Relaxed structures: amorphous SiO2/HfO2 with an oxide layer of 75% Te and 25% Nb

Each slab has the added oxide between SiO2 below and HfO2 above. Learned potentials melted, quenched and relaxed it. DFT then relaxed only its middle, for up to 12 steps.

A slab (Hf24Nb2O113Si24Te6), relaxed in r2SCAN:
169
Lattice="10.5 0 0 0 10.5 0 0 0 30" pbc="T T F"
O 1.498 8.148 5.179
O 4.139 8.991 5.309
O 9.318 9.075 5.281
O 6.758 9.815 5.548
O 3.448 6.298 5.599
Si 2.994 7.885 5.782
Si 0.307 8.926 5.97
O 0.81 10.486 6.073
Si 5.265 9.789 6.235
Si 8.231 9.89 6.207
O 5.073 0.924 6.409
O 8.931 0.849 6.599
O 4.364 3.748 6.64
O 0.397 2.699 6.851
Si 3.603 5.219 6.86
Si 0.012 1.104 6.962
Si 4.455 2.186 7.246
O 2.082 4.79 7.29
O 2.952 1.601 7.445
O 2.825 8.132 7.39
O 10.45 8.149 7.388
O 5.263 8.869 7.612
O 8.076 9.159 7.64
Si 1.056 3.74 7.96
O 4.382 6.175 7.968
O 8.307 6.559 8.059
Si 4.171 7.804 8.248
Si 9.045 8.014 8.218
O 0.596 0.721 8.46
O 5.297 2.321 8.645
Si 2.056 1.378 8.778
O 6.665 4.502 8.76
O 10.365 4.466 8.767
O 1.814 2.946 9.155
Si 7.527 5.778 9.281
Si 6.062 3.278 9.706
O 3.861 8.07 9.775
O 9.365 8.3 9.776
O 6.629 6.879 10.102
O 2.583 0.762 10.194
Si 9.934 4.389 10.292
O 7.187 2.312 10.446
O 8.56 5.224 10.414
O 9.724 2.82 10.634
O 8.896 0.233 10.753
O 5.127 3.902 10.806
Si 8.567 1.788 11.107
O 0.596 5.107 11.136
Si 9.105 9.161 11.115
O 3.757 5.796 11.215
Si 3.764 7.379 11.223
Si 6.62 7.441 11.633
Si 2.579 1.341 11.728
O 7.733 8.605 11.806
O 3.427 2.657 11.912
O 2.442 8.004 11.927
Si 3.929 4.279 11.973
O 5.106 7.96 11.987
O 10.384 8.908 12.099
O 1.074 1.586 12.386
O 3.147 0.111 12.638
O 8.677 1.852 12.749
Si 0.994 5.13 12.706
O 6.909 6.246 12.684
Si 1.098 8.122 12.834
O 2.494 4.66 12.929
O 10.394 4.086 13.349
O 4.997 4.39 13.258
O 0.665 6.625 13.283
Nb 10.395 2.235 13.675
Si 6.134 5.376 13.788
O 5.406 0.041 13.901
Te 3.555 9.581 14.138
O 1.603 8.93 14.178
Te 6.357 1.52 14.445
O 7.26 4.433 14.505
O 10.147 0.479 14.773
O 5.507 6.405 14.896
O 1.099 2.679 15.16
O 8.85 2.601 15.308
O 7.471 0.324 15.508
O 3.234 0.3 15.557
O 9.411 5.708 15.901
O 5.333 2.112 15.954
Te 8.217 4.383 16.154
Te 9.149 0.842 16.284
Si 1.317 3.051 16.702
Te 4.818 6.191 16.673
Te 0.591 7.809 16.675
O 9.742 9.102 17.016
Nb 4.113 1.061 17.11
O 2.148 4.398 17.098
O 5.933 4.734 17.117
O 2.192 8.682 17.11
O 5.921 7.542 17.266
O 5.411 10.316 17.436
O 2.267 1.968 17.477
O 10.356 2.987 17.51
O 0.497 7.51 18.629
O 4.452 2.591 18.668
O 3.518 0.21 18.855
O 7.647 2.572 18.861
O 7.861 7.779 18.914
Hf 6.123 8.858 18.868
O 7.807 10.288 18.92
Hf 2.661 3.915 19.03
O 7.817 5.074 19.008
O 4.231 5.245 18.986
O 4.181 8.117 19.112
O 0.651 10.224 19.08
Hf 9.404 3.774 19.199
Hf 6.055 3.883 19.205
O 0.731 4.726 19.223
Hf 2.395 9.033 19.185
Hf 9.418 9.02 19.284
O 2.337 2.332 20.345
Hf 7.634 1.15 20.392
O 9.626 2.238 20.429
Hf 4.215 1.217 20.468
Hf 0.696 6.269 20.512
Hf 7.762 6.46 20.492
Hf 4.205 6.583 20.527
Hf 0.771 1.04 20.562
O 2.291 7.551 20.604
O 6.034 7.57 20.609
O 5.93 2.37 20.698
O 9.567 7.555 20.739
O 5.845 10.33 20.68
O 2.554 5.046 20.921
O 5.975 5.053 20.902
O 9.424 4.995 20.971
O 2.466 10.271 21.006
O 9.399 10.277 20.97
O 0.706 0.926 22.601
O 4.191 0.918 22.596
O 7.711 0.92 22.601
O 0.707 6.175 22.596
O 4.207 6.171 22.599
O 7.689 6.174 22.601
O 4.2 3.642 22.782
O 7.695 3.648 22.788
O 0.701 3.652 22.799
O 0.706 8.898 22.788
O 4.204 8.894 22.79
O 7.707 8.898 22.798
Hf 2.454 4.765 23.079
Hf 5.946 4.767 23.084
Hf 9.448 4.763 23.081
Hf 2.454 10.016 23.081
Hf 5.954 10.009 23.08
Hf 9.457 10.017 23.087
Hf 0.702 2.179 24.185
Hf 4.198 2.178 24.177
Hf 7.698 2.181 24.179
Hf 0.706 7.431 24.179
Hf 4.203 7.428 24.183
Hf 7.702 7.427 24.185
O 5.948 0.887 24.543
O 9.451 6.138 24.547
O 2.45 0.887 24.557
O 9.456 0.889 24.558
O 2.455 3.33 24.608
O 5.945 3.328 24.608
O 9.444 3.328 24.607
O 2.455 6.138 24.551
O 5.948 6.136 24.561
O 2.453 8.58 24.609
O 5.952 8.578 24.61
O 9.458 8.578 24.61

A slab (Hf24Nb2O113Si24Te6), relaxed in r2SCAN:
169
Lattice="10.5 0 0 0 10.5 0 0 0 30" pbc="T T F"
O 9.98 6.447 5.139
O 8.835 9.25 5.16
O 1.002 4.284 5.485
O 8.344 1.584 5.566
Si 9.176 7.733 5.777
O 4.013 0.08 5.941
O 3.7 4.014 5.903
O 8.813 4.104 5.881
O 5.351 8.254 5.933
O 2.123 1.965 6.006
Si 10.143 5.045 5.979
O 7.734 7.048 5.97
Si 8.335 0.041 6.089
O 6.27 3.27 6.151
Si 2.203 3.553 6.311
Si 7.845 2.907 6.402
O 1.362 9.98 6.365
O 6.756 10.362 6.428
O 5.545 5.747 6.521
Si 2.582 0.539 6.593
Si 5.262 9.753 6.557
Si 5.084 4.227 6.719
Si 6.294 7.138 6.651
O 10.095 8.07 7.074
O 9.394 0.018 7.344
Si 0.196 9.522 7.43
O 10.331 5.324 7.582
O 1.98 3.914 7.899
O 7.871 2.614 8.017
O 4.989 9.603 8.144
O 2.798 0.661 8.192
O 6.611 7.559 8.198
O 4.756 4.007 8.289
Si 0.583 4.335 8.629
O 10.26 2.956 8.801
O 0.914 9.46 8.878
Si 5.999 8.732 9.133
Si 8.837 2.425 9.331
Si 1.969 0.048 9.437
Si 4.653 3.343 9.749
O 8.994 0.903 9.81
O 7.267 9.482 9.792
O 5.459 1.912 9.951
O 0.84 5.168 9.975
O 1.291 1.241 10.291
O 3.166 3.033 10.299
O 5.066 8.202 10.348
O 2.911 9.686 10.359
O 8.433 3.278 10.682
O 5.289 4.435 10.763
Si 8.224 10.351 10.773
Si 2.104 2.273 11.261
Si 4.084 9.111 11.26
Si 5.738 1.265 11.425
Si 0.753 4.992 11.576
O 7.264 0.82 11.669
O 9.199 9.517 11.744
O 4.909 10.417 11.783
O 1.165 3.447 11.896
O 9.716 5.13 12.079
Si 8.585 3.962 12.158
Si 5.64 4.12 12.307
O 1.688 6.067 12.312
O 3.33 8.22 12.352
O 2.64 1.362 12.455
O 5.457 2.481 12.496
O 7.159 4.599 12.566
Si 2.244 7.343 13.149
Te 0.121 9.985 13.125
O 4.68 4.902 13.344
O 8.957 3.017 13.463
O 0.916 8.252 13.501
O 5.818 7.537 13.558
Te 2.56 1.722 14.523
O 3.058 6.789 14.473
O 9.4 10.024 14.504
O 3.897 0.317 14.568
Te 5.804 0.462 14.594
Te 5.054 6.314 14.601
O 1.286 0.348 14.736
Te 9.365 3.755 15.274
O 5.746 2.065 15.501
O 10.196 2.215 15.817
O 5.947 9.631 15.881
O 7.784 3.698 16.22
Hf 9.819 0.227 16.455
O 2.575 2.011 16.459
O 6.877 7.091 16.539
O 7.965 0.917 16.858
Nb 7.135 8.722 17.13
O 8.971 8.975 17.086
Te 2.43 7.001 17.197
Hf 6.609 2.288 17.408
O 1.312 5.533 17.351
O 4.142 6.269 17.461
O 0.938 10.184 17.597
O 4.692 0.859 17.662
Si 3.628 2.082 17.654
O 4.614 3.38 17.723
O 6.853 3.853 18.839
O 6.162 8.97 18.8
O 2.734 1.88 19.035
O 10.205 1.313 19.143
O 9.942 4.074 19.148
Hf 4.906 5.058 19.086
O 2.217 7.243 19.056
O 6.551 1.331 19.231
O 6.553 6.338 19.284
O 9.82 6.644 19.277
Nb 1.26 0.245 19.365
O 2.935 4.599 19.478
Hf 1.047 5.357 19.547
O 3.076 9.76 19.483
Hf 4.972 0.015 19.595
Hf 8.285 5.237 19.599
O 0.783 9.269 20.452
O 8.152 8.974 20.592
Hf 9.946 2.6 20.703
O 4.926 3.822 20.73
Hf 6.499 7.85 20.667
Hf 6.645 2.603 20.765
Hf 2.962 2.98 20.802
O 4.49 6.597 20.848
Hf 3.044 8.046 20.759
Hf 9.79 7.96 20.786
O 1.127 3.88 21.022
O 8.238 3.89 21.047
O 4.704 1.332 21.148
O 4.894 9.074 21.064
O 1.335 1.359 21.151
O 1.239 6.668 21.218
O 8.285 1.406 21.267
O 8.186 6.51 21.257
O 2.965 2.476 22.845
O 6.469 2.48 22.847
O 9.966 2.477 22.841
O 2.98 7.73 22.852
O 6.475 7.731 22.857
O 9.971 7.726 22.854
O 2.971 5.206 23.04
O 6.471 5.207 23.047
O 9.971 5.205 23.04
O 2.971 10.454 23.042
O 6.471 10.457 23.048
O 9.971 10.452 23.036
Hf 1.22 1.071 23.326
Hf 4.72 1.072 23.333
Hf 8.222 1.072 23.329
Hf 1.222 6.322 23.334
Hf 4.722 6.323 23.339
Hf 8.222 6.325 23.34
Hf 2.967 3.736 24.426
Hf 6.469 3.737 24.431
Hf 9.969 3.735 24.424
Hf 2.972 8.988 24.434
Hf 6.472 8.989 24.438
Hf 9.973 8.99 24.432
O 1.218 2.446 24.795
O 4.718 2.446 24.8
O 8.22 2.448 24.798
O 1.224 7.697 24.803
O 4.723 7.699 24.808
O 8.223 7.698 24.811
O 1.22 4.886 24.855
O 4.716 4.886 24.862
O 8.222 4.887 24.86
O 1.219 10.139 24.857
O 4.719 10.139 24.862
O 8.226 10.14 24.859

A slab (Hf24Nb2O113Si24Te6), relaxed in r2SCAN:
169
Lattice="10.5 0 0 0 10.5 0 0 0 30" pbc="T T F"
O 6.786 10.088 5.24
O 9.535 0.22 5.445
O 4.285 0.281 5.433
O 1.712 0.873 5.369
O 4.627 8.132 5.499
O 4.343 5.45 5.747
O 7.779 2.079 5.799
O 3.583 2.873 5.792
O 2.183 6.984 5.815
Si 5.308 9.598 5.851
Si 8.001 0.454 5.978
Si 3.167 1.306 6.001
O 9.868 6.897 6.124
Si 0.483 0.132 6.18
Si 3.774 6.914 6.211
O 8.024 4.979 6.391
O 0.832 9.074 6.453
Si 4.42 4.039 6.575
Si 0.841 7.464 6.603
Si 7.532 3.424 6.723
O 5.934 3.531 6.782
Si 8.569 6.41 7.014
O 7.524 7.674 7.256
O 5.565 9.463 7.448
O 7.997 10.326 7.507
O 0.487 0.898 7.627
O 3.092 1.121 7.606
O 3.866 6.94 7.856
Si 7.041 9.083 8.009
O 8.294 2.97 8.075
O 3.903 4.361 8.089
O 1.005 6.893 8.127
O 9.058 6.115 8.524
Si 1.804 0.98 8.572
Si 3.947 5.738 8.962
Si 10.306 6.837 9.235
O 1.695 9.985 9.298
O 9.958 8.402 9.496
O 6.853 9.018 9.554
Si 8.046 2.905 9.68
O 2.046 1.994 9.84
O 5.349 5.656 9.815
O 7.405 4.318 10.039
O 9.924 0.451 10.13
Si 0.316 9.623 10.093
O 3.014 6.332 10.172
O 7.186 1.636 10.323
O 9.502 2.877 10.372
O 0.116 6.056 10.595
Si 6.664 5.52 10.754
O 7.444 6.969 10.857
Si 6.599 8.377 10.992
Si 9.856 1.598 11.284
O 5.092 7.853 11.3
Si 2.204 1.891 11.482
Si 3.699 7.035 11.504
O 0.619 9.328 11.647
Si 7.217 0.85 11.8
O 2.774 0.424 11.949
O 6.949 9.708 11.872
O 0.704 1.913 12.1
O 2.971 3.205 12.072
Si 10.321 5.61 12.117
O 2.796 8.188 12.147
O 8.742 1.111 12.339
O 9.156 4.485 12.409
O 6.553 5.154 12.36
Si 1.997 9.552 12.44
O 3.784 5.773 12.541
O 1.23 5.1 12.681
O 6.248 1.517 12.869
Si 2.731 4.587 12.914
O 9.55 6.772 13.008
Te 8.008 5.634 13.565
O 7.058 7.441 13.614
O 1.659 9.584 14.023
O 4.266 1.899 14.438
O 2.879 4.341 14.543
O 4.476 8.655 14.806
Hf 6.298 1.649 14.852
O 7.461 3.279 14.874
O 2.116 6.982 14.95
Nb 6.397 8.569 14.935
O 7.053 10.296 14.932
Nb 2.745 8.865 15.452
Te 2.945 5.649 15.987
O 2.847 0.172 16.148
Te 3.45 1.948 16.105
O 6.833 7.898 16.494
Te 8.281 3.484 16.646
O 5.159 1.578 16.771
O 7.588 1.703 16.867
O 1.576 4.908 16.959
Te 9.582 10.285 16.95
O 6.934 4.685 17.101
O 2.727 8.225 17.162
O 0.293 1.086 17.467
O 0.169 8.882 17.453
O 8.489 10.343 18.566
O 8.109 3.204 18.836
O 5.489 6.586 18.812
O 5.515 10.175 18.826
O 2.804 3.051 18.857
O 5.565 3.134 18.944
O 2.809 6.467 18.913
O 0.308 6.562 18.894
Hf 1.592 8.199 18.919
Hf 6.575 1.408 18.967
O 0.27 3.216 18.956
O 7.999 6.564 19.03
O 2.448 10.193 19.02
Te 6.61 8.17 19.058
Hf 1.468 1.525 19.166
Hf 1.425 4.871 19.172
Hf 6.69 4.854 19.2
O 10.47 8.604 20.294
Hf 4.107 3.105 20.43
Hf 9.355 3.167 20.421
Hf 4.06 6.571 20.439
Hf 9.433 6.691 20.392
Hf 4.03 10.145 20.351
O 10.448 1.234 20.48
O 5.238 8.342 20.53
Hf 9.22 10.142 20.497
O 5.162 1.345 20.592
O 7.838 1.326 20.735
O 5.194 4.883 20.664
O 10.437 4.916 20.708
O 2.699 8.3 20.792
O 7.91 8.438 20.82
O 2.66 1.422 20.895
O 2.651 4.815 20.868
O 7.91 4.762 20.877
O 3.792 3.111 22.526
O 9.043 3.107 22.522
O 3.793 6.61 22.525
O 9.042 6.606 22.523
O 3.792 10.108 22.525
O 9.042 10.106 22.523
O 1.264 3.107 22.721
O 6.515 3.106 22.72
O 1.265 6.609 22.72
O 6.513 6.606 22.718
O 1.264 10.109 22.721
O 6.513 10.107 22.718
Hf 2.377 1.358 23.009
Hf 7.627 1.357 23.005
Hf 2.377 4.86 23.009
Hf 7.628 4.857 23.005
Hf 2.378 8.359 23.008
Hf 7.627 8.357 23.006
Hf 5.042 3.107 24.11
Hf 10.29 3.106 24.109
Hf 5.041 6.606 24.109
Hf 10.29 6.606 24.108
Hf 5.041 10.106 24.11
Hf 10.291 10.106 24.11
O 0.935 1.356 24.533
O 3.743 1.36 24.483
O 6.186 1.357 24.532
O 8.992 1.359 24.48
O 0.934 4.857 24.531
O 3.743 4.863 24.485
O 6.186 4.856 24.531
O 8.993 4.858 24.482
O 0.935 8.357 24.533
O 3.744 8.36 24.484
O 6.186 8.356 24.529
O 8.993 8.357 24.481

A slab (Hf24Nb2O113Si24Te6), relaxed in r2SCAN:
169
Lattice="10.5 0 0 0 10.5 0 0 0 30" pbc="T T F"
O 10.209 9.089 5.411
O 7.659 10.104 5.402
O 9.969 1.146 5.499
O 5.818 1.536 5.516
O 5.078 9.391 5.476
O 4.571 6.675 5.592
O 2.568 8.235 5.611
O 1.618 2.688 5.762
Si 9.177 10.267 5.932
Si 6.171 0 5.977
O 4.926 4.071 5.963
O 2.42 5.132 6.003
Si 4.148 8.184 6.066
Si 1.2 8.951 6.125
O 1.77 10.483 6.137
O 7.561 3.459 6.151
Si 0.911 1.338 6.268
Si 6.017 2.934 6.355
Si 4.015 5.354 6.38
Si 1.333 4.062 6.596
O 10.188 4.301 6.603
Si 8.727 3.839 7.24
O 0.701 8.116 7.429
O 6.209 0.022 7.607
O 9.097 10.41 7.572
O 4.386 8.223 7.688
O 0.667 1.459 7.867
O 5.759 2.565 7.926
O 4.184 5.686 7.989
O 1.819 3.884 8.118
O 8.077 5.046 8.101
O 8.884 2.545 8.213
Si 9.695 1.157 8.457
Si 5.887 1.155 8.717
Si 4.749 7.035 8.749
O 6.361 6.863 8.959
Si 0.97 7.788 8.964
O 1.38 6.232 9.193
Si 7.357 5.631 9.402
O 2.16 8.785 9.419
O 4.565 0.716 9.521
Si 1.757 4.678 9.525
Te 8.36 8.319 9.484
O 7.058 1.307 9.848
O 10.236 8.3 9.845
O 9.86 0.69 9.976
O 8.473 6.494 10.155
O 4.135 7.428 10.22
O 3.174 4.462 10.302
O 6.557 4.592 10.3
O 0.62 4.004 10.465
Si 2.954 8.45 10.786
O 7.656 9.072 10.931
Si 4.353 0.661 11.139
Si 7.105 1.304 11.497
O 3.709 2.09 11.527
O 3.513 9.82 11.455
Si 9.98 0.613 11.613
Si 3.534 3.699 11.7
O 5.755 0.517 11.948
Si 6.532 4.324 11.921
O 1.91 7.809 11.854
Si 0.638 3.52 12.033
O 0.339 1.92 12.089
O 6.999 2.804 12.094
O 0.11 9.724 12.122
O 8.466 0.775 12.153
O 4.913 4.36 12.309
O 9.883 7.01 12.295
O 2.165 3.821 12.593
O 7.606 5.341 12.594
Si 0.469 8.19 12.637
O 10.042 4.38 12.824
Si 9.168 5.744 13.092
Te 6.573 8.293 14.043
O 0.697 8.213 14.234
O 9.157 6.195 14.61
O 3.326 6.368 14.653
Te 3.032 8.489 14.826
O 8.19 8.908 14.753
O 6.414 6.694 14.915
O 5.1 9.037 15.077
O 2.92 10.473 15.319
Te 3.436 4.683 15.463
Nb 9.616 7.715 15.869
O 5.176 4.672 16.002
Te 4.254 0.776 16.417
O 10.323 3.293 16.466
Te 9.76 1.462 16.583
O 2.762 8.079 16.593
O 0.121 9.029 16.693
O 0.273 6.459 16.77
Hf 6.418 6.146 16.933
O 3.047 2.055 17.049
O 8.221 7.566 17.123
O 2.676 4.995 17.21
O 7.76 4.913 17.438
O 8.137 1.594 17.452
Hf 0.538 4.644 17.749
O 3.874 10.304 17.969
O 0.201 1.023 18.099
O 5.971 7.845 18.072
Hf 1.362 8.068 18.122
O 5.437 5.416 18.607
O 6.517 10.203 18.591
Hf 2.227 1.248 18.871
O 6.21 2.763 18.961
O 1.372 3.166 18.971
Hf 3.534 5.652 19.08
O 1.355 6.196 19.074
O 9.716 4.662 19.246
O 3.424 7.662 19.241
O 9.987 8.157 19.178
Hf 7.836 8.326 19.153
O 1.641 9.768 19.195
Hf 4.95 8.954 19.341
Nb 7.318 1.212 19.394
Hf 7.534 4.49 19.389
O 8.238 6.495 20.02
O 8.658 10.186 19.953
O 3.666 1.5 20.116
O 8.593 2.651 20.05
Hf -0.001 3.026 20.531
O 3.588 4.375 20.468
Hf 10.283 6.406 20.541
Hf 0.054 9.803 20.527
O 6.358 8.437 20.614
Hf 4.94 2.95 20.662
O 0.875 1.185 20.854
O 6.365 1.228 21.003
O 6.424 4.403 21.048
O 0.862 8.062 21.145
O 0.773 4.72 21.168
O 5.014 2.888 22.703
O 10.263 2.886 22.699
O 5.017 6.386 22.702
O 10.268 6.389 22.701
O 5.017 9.889 22.703
O 10.266 9.89 22.701
O 2.292 2.888 22.901
O 7.542 2.887 22.898
O 2.296 6.386 22.899
O 7.545 6.387 22.896
O 2.295 9.888 22.899
O 7.543 9.887 22.905
Hf 1.181 1.136 23.184
Hf 6.431 1.137 23.188
Hf 1.181 4.637 23.186
Hf 6.431 4.637 23.185
Hf 1.183 8.137 23.185
Hf 6.432 8.137 23.187
Hf 3.766 2.887 24.29
Hf 9.018 2.886 24.286
Hf 3.769 6.385 24.289
Hf 9.018 6.386 24.287
Hf 3.768 9.887 24.288
Hf 9.021 9.886 24.29
O 2.623 1.137 24.712
O 5.065 1.139 24.661
O 7.875 1.139 24.714
O 10.316 1.138 24.658
O 2.622 4.638 24.714
O 5.064 4.636 24.659
O 7.873 4.637 24.709
O 10.313 4.636 24.656
O 2.625 8.138 24.711
O 5.065 8.135 24.659
O 7.874 8.134 24.713
O 10.316 8.138 24.657

A slab (Hf24Nb2O113Si24Te6), relaxed in r2SCAN:
169
Lattice="10.5 0 0 0 10.5 0 0 0 31" pbc="T T F"
O 7.376 3.233 5.482
O 6.539 0.26 5.89
Si 7.037 1.801 6.267
O 9.09 5.178 6.383
O 6.461 5.6 6.436
Si 7.638 4.477 6.523
O 8.537 1.467 6.795
O 4.227 7.091 6.896
O 10.352 9.984 6.852
O 5.668 2.308 7.007
O 6.605 8.215 6.955
O 0.634 2.072 7.075
O 10.481 7.232 7.11
Si 6.073 9.755 7.107
O 4.453 9.65 7.244
Si 5.798 6.813 7.265
Si 9.944 0.983 7.382
O 2.06 8.692 7.377
O 3.15 3.108 7.472
O 0.946 4.693 7.484
Si 10.15 5.696 7.508
Si 0.469 8.68 7.628
Si 3.575 8.362 7.714
Si 1.544 3.213 7.813
O 7.687 3.846 8.021
Si 4.573 2.698 8.133
O 6.627 10.364 8.523
O 5.784 6.479 8.873
O 9.738 0.863 8.982
O 5.279 3.87 9.048
O 9.519 5.755 9.001
O 4.537 1.378 9.089
O 0.088 8.867 9.21
O 3.736 7.984 9.303
O 1.504 2.949 9.401
Si 6.876 3.673 9.406
Si 5.978 0.838 9.654
O 6.968 2.125 9.867
Si 4.781 6.987 10.017
Si 10.131 10.22 10.027
O 7.573 4.646 10.467
Si 8.837 5.684 10.485
O 0.964 0.432 10.597
O 3.962 5.757 10.6
Si 1.305 2.023 10.751
O 8.225 7.142 10.863
O 6.168 0.05 11.048
O 8.916 10.153 11.096
O 5.632 7.697 11.19
O 0.174 2.835 11.588
O 1.827 4.908 11.654
O 9.791 5.264 11.732
O 2.522 1.786 11.823
Si 7.062 7.487 11.943
Si 7.524 10.354 11.941
Si 3.249 5.548 12.023
Si 0.473 4.283 12.269
O 3.024 7.006 12.746
O 7.35 8.909 12.681
O 3.516 10.016 12.706
O 4.189 4.531 12.83
Si 2.366 0.643 13.003
O 7.619 1.084 12.991
O 6.891 6.266 12.963
O 0.991 10.251 13.229
O 7.768 3.754 13.576
Te 3.886 8.43 13.746
O 5.49 2.462 13.884
O 0.798 4.149 13.871
Si 7.12 2.295 13.972
Si 4.654 3.836 14.218
Si 7.259 5.217 14.152
O 2.597 1.498 14.371
O 10.435 1.803 14.563
Te 10.178 10.318 14.638
O 5.821 4.821 14.862
O 10.379 8.261 15.041
O 2.606 8.598 14.989
O 8.275 5.906 15.143
Te 1.498 2.865 15.183
O 3.372 3.796 15.182
O 7.575 1.901 15.492
O 7.72 8.492 16.084
Nb 9.329 7.265 16.244
O 0.659 0.061 16.264
Te 4.462 6.646 16.554
O 4.739 8.564 16.619
Te 8.334 3.051 16.9
O 9.974 5.777 17.23
Nb 6.503 8.97 17.399
Te 1.843 9.606 17.446
O 6.071 6.539 17.546
O 6.448 0.242 17.566
O 2.843 0.638 17.606
O 9.573 1.869 17.607
O 3.01 6.459 17.643
O 9.686 8.141 17.843
O 7.129 2.86 18.267
O 7.279 8.399 19.015
O 0.983 10.216 19.133
Hf 10.106 6.51 19.193
O 4.58 2.475 19.331
O 1.195 5.184 19.412
O 1.316 7.705 19.357
Hf 6.266 1.256 19.501
O 1.238 2.329 19.469
O 4.659 5.24 19.535
O 8.144 5.641 19.479
O 4.573 7.769 19.454
O 4.643 10.457 19.51
O 8.165 0.364 19.585
Hf 9.996 1.228 19.553
Hf 2.994 1.315 19.706
Hf 6.259 6.569 19.73
Hf 2.929 6.498 19.791
O 9.614 2.834 20.657
O 9.685 8.03 20.708
O 6.584 2.817 20.864
Hf 4.696 3.82 20.923
Hf 1.142 3.866 20.902
Hf 1.07 9.011 20.944
Hf 8.05 9.265 20.893
Hf 8.148 4.202 20.962
Hf 4.622 9.105 20.985
O 2.941 2.754 21.21
O 2.744 0.007 21.292
O 10.024 0.036 21.336
O 2.855 7.971 21.287
O 6.418 7.979 21.255
O 6.345 0.066 21.362
O 2.847 5.232 21.406
O 6.37 5.296 21.414
O 9.949 5.261 21.383
O 1.132 4.131 23.046
O 4.626 4.132 23.045
O 8.129 4.137 23.04
O 1.127 9.383 23.043
O 4.635 9.384 23.041
O 8.125 9.385 23.044
O 1.128 1.407 23.243
O 4.631 1.408 23.237
O 8.129 1.413 23.228
O 1.131 6.657 23.239
O 4.629 6.659 23.235
O 8.128 6.66 23.236
Hf 2.878 0.295 23.526
Hf 6.381 0.292 23.526
Hf 9.876 0.295 23.527
Hf 2.88 5.543 23.531
Hf 6.378 5.544 23.526
Hf 9.879 5.546 23.526
Hf 1.129 2.88 24.63
Hf 4.631 2.877 24.628
Hf 8.129 2.879 24.622
Hf 1.129 8.129 24.626
Hf 4.63 8.129 24.626
Hf 8.128 8.129 24.627
O 2.878 4.17 25.005
O 6.377 4.17 24.996
O 9.877 4.172 24.998
O 2.879 9.422 24.995
O 6.378 9.421 25.002
O 9.874 9.422 24.999
O 2.881 1.73 25.054
O 6.383 1.728 25.051
O 9.874 1.731 25.053
O 2.881 6.981 25.054
O 6.377 6.978 25.053
O 9.879 6.981 25.052
